Relaxed structures: CuMnZrS4

In CuMnZrS4, one S atom in 16 (next to 1 Cu, 1 Mn and 2 Zr) was replaced by N, As or Te. All runs used one cell of 28 atoms, in which the atoms and the lattice relaxed.

N substituting for S (next to 1 Cu, 1 Mn and 2 Zr) in CuMnZrS4 (Imma), 1 in 16, spin-polarized, relaxed in r2SCAN:
28
Lattice="-7.2626 0 0 0 -7.1675 -0.0094 0 0.0132 9.9528" pbc="T T T"
Mn 0 -3.604 0.007
S -5.573 -1.812 0.06
S -1.689 -1.812 0.06
Cu -3.631 -1.824 1.229
S 0 -7.136 2.384
Zr -5.443 -5.369 2.437
Zr -1.82 -5.369 2.437
S 0 -3.587 2.441
S -3.631 -7.162 2.576
S -3.631 -3.575 2.683
Cu 0 -1.765 3.795
Mn -3.631 -7.156 5.034
S -5.314 -5.374 5.031
S -1.948 -5.374 5.031
S -5.342 -1.78 4.97
S -1.921 -1.78 4.97
Mn -3.631 -3.546 5.155
Cu 0 -5.511 6.2
N -3.631 -3.266 7.203
S 0 -3.659 7.543
Zr -5.282 -2.025 7.5
Zr -1.981 -2.025 7.5
S 0 -0.169 7.519
S -3.631 -0.003 7.462
Cu -3.631 -4.925 8.384
Mn 0 -7.127 9.853
S -5.479 -5.296 9.866
S -1.783 -5.296 9.866

N substituting for S (next to 1 Cu, 1 Mn and 2 Zr) in CuMnZrS4 (Imma), 1 in 16, spin-polarized, relaxed in PBEsol:
28
Lattice="-7.0456 0 0 0 -6.8938 -0.0731 0 0.1014 9.8018" pbc="T T T"
Mn 0 -3.512 -0.002
S -5.485 -1.725 0.148
S -1.56 -1.725 0.148
Cu -3.523 -1.676 1.227
Zr -5.313 -5.042 2.183
Zr -1.732 -5.042 2.183
S 0 -6.824 2.27
S 0 -3.309 2.342
S -3.523 -6.827 2.538
S -3.523 -3.337 2.694
Cu 0 -1.619 3.783
Mn -3.523 -6.825 4.887
S -5.114 -5.121 4.857
S -1.932 -5.121 4.857
S -5.143 -1.636 4.948
S -1.903 -1.636 4.948
Mn -3.523 -3.349 5.06
Cu 0 -5.317 5.989
N -3.523 -3.174 7.008
S -3.523 0.042 7.284
S 0 -3.58 7.412
Zr -5.166 -1.984 7.503
Zr -1.879 -1.984 7.503
S 0 -0.128 7.48
Cu -3.523 -4.759 8.139
S -5.369 -5.023 9.524
S -1.677 -5.023 9.524
Mn 0 -6.73 9.692

As substituting for S (next to 1 Cu, 1 Mn and 2 Zr) in CuMnZrS4 (Imma), 1 in 16, spin-polarized, relaxed in r2SCAN:
28
Lattice="-7.3108 0 0 0 -7.3162 0.0167 0 -0.0229 10.0975" pbc="T T T"
S -5.599 -1.825 0.006
S -1.712 -1.825 0.006
Mn 0 -0.028 0.025
Cu -3.655 -1.815 1.202
S 0 -7.288 2.502
S 0 -3.682 2.46
S -3.655 -7.291 2.601
Zr -5.474 -5.472 2.556
Zr -1.837 -5.472 2.556
S -3.655 -3.69 2.558
Cu 0 -1.837 3.824
S -5.353 -1.854 5.004
S -1.958 -1.854 5.004
Mn -3.655 -7.315 5.052
S -5.362 -5.477 5.099
S -1.949 -5.477 5.099
Mn -3.655 -3.66 5.067
Cu 0 -5.476 6.291
Zr -5.498 -1.802 7.532
Zr -1.813 -1.802 7.532
S -3.655 -0.036 7.486
As -3.655 -3.742 7.577
S 0 -3.638 7.638
S 0 -7.315 7.662
Cu -3.655 -5.62 8.974
S -5.62 -5.544 10.108
S -1.691 -5.544 10.108
Mn 0 -3.682 10.085

As substituting for S (next to 1 Cu, 1 Mn and 2 Zr) in CuMnZrS4 (Imma), 1 in 16, spin-polarized, relaxed in PBEsol:
28
Lattice="-7.1387 0 0 0 -7.1864 0.0234 0 -0.0324 9.8455" pbc="T T T"
S -5.51 -1.766 0.032
S -1.628 -1.766 0.032
Mn 0 -0.031 0.026
Cu -3.569 -1.766 1.174
S 0 -7.18 2.4
S 0 -3.581 2.363
Zr -5.336 -5.367 2.53
Zr -1.802 -5.367 2.53
S -3.569 -3.58 2.509
S -3.569 -7.184 2.574
Cu 0 -1.792 3.706
S -5.179 -1.814 4.804
S -1.96 -1.814 4.804
Mn -3.569 -7.179 4.93
Mn -3.569 -3.604 4.938
S -5.196 -5.387 5.046
S -1.943 -5.387 5.046
Cu 0 -5.412 6.175
S -3.569 -7.206 7.28
Zr -5.362 -1.793 7.302
Zr -1.777 -1.793 7.302
As -3.569 -3.728 7.378
S 0 -7.186 7.535
S 0 -3.618 7.495
Cu -3.569 -5.567 8.788
S -5.541 -5.476 9.833
S -1.597 -5.476 9.833
Mn 0 -3.618 9.845

Te substituting for S (next to 1 Cu, 1 Mn and 2 Zr) in CuMnZrS4 (Imma), 1 in 16, spin-polarized, relaxed in r2SCAN:
28
Lattice="-7.3591 0 0 0 -7.3351 0.0142 0 -0.0196 10.2313" pbc="T T T"
S -5.7 -5.573 0.036
S -1.659 -5.573 0.036
Mn 0 -0.052 0.089
Cu -3.68 -1.799 1.198
S -3.68 -3.708 2.544
S 0 -3.697 2.508
S -3.68 -7.308 2.621
S 0 -7.308 2.622
Zr -5.523 -5.501 2.585
Zr -1.836 -5.501 2.585
Cu 0 -1.866 3.92
Mn -3.68 -3.676 5.009
S -5.399 -5.481 5.117
S -1.96 -5.481 5.117
S -5.375 -1.871 5.093
S -1.984 -1.871 5.093
Mn -3.68 -0.009 5.079
Cu 0 -5.393 6.298
Zr -5.6 -1.7 7.631
Zr -1.759 -1.7 7.631
S -3.68 -0.046 7.589
S 0 -7.26 7.671
Te -3.68 -3.847 7.714
S 0 -3.577 7.699
Cu -3.68 -5.843 9.313
Mn 0 -3.666 10.217
S -5.631 -1.83 10.211
S -1.728 -1.83 10.211

Te substituting for S (next to 1 Cu, 1 Mn and 2 Zr) in CuMnZrS4 (Imma), 1 in 16, spin-polarized, relaxed in PBEsol:
28
Lattice="-7.2174 0 0 0 -7.245 0.0163 0 -0.0229 9.8606" pbc="T T T"
S -5.565 -1.757 0.032
S -1.653 -1.757 0.032
Mn 0 -0.047 0.05
Cu -3.609 -1.766 1.165
S -3.609 -3.636 2.438
S 0 -3.628 2.387
S 0 -0.005 2.401
Zr -5.401 -5.43 2.499
Zr -1.816 -5.43 2.499
S -3.609 -7.241 2.565
Cu 0 -1.819 3.742
Mn -3.609 -3.662 4.815
S -5.232 -1.834 4.826
S -1.985 -1.834 4.826
Mn -3.609 -7.249 4.924
S -5.275 -5.449 5.001
S -1.942 -5.449 5.001
Cu 0 -5.37 6.144
Zr -5.482 -1.695 7.324
Zr -1.735 -1.695 7.324
S -3.609 -0.018 7.288
S 0 -7.155 7.52
Te -3.609 -3.812 7.452
S 0 -3.56 7.465
Cu -3.609 -5.792 9.019
S -5.651 -5.533 9.838
S -1.567 -5.533 9.838
Mn 0 -3.594 9.861
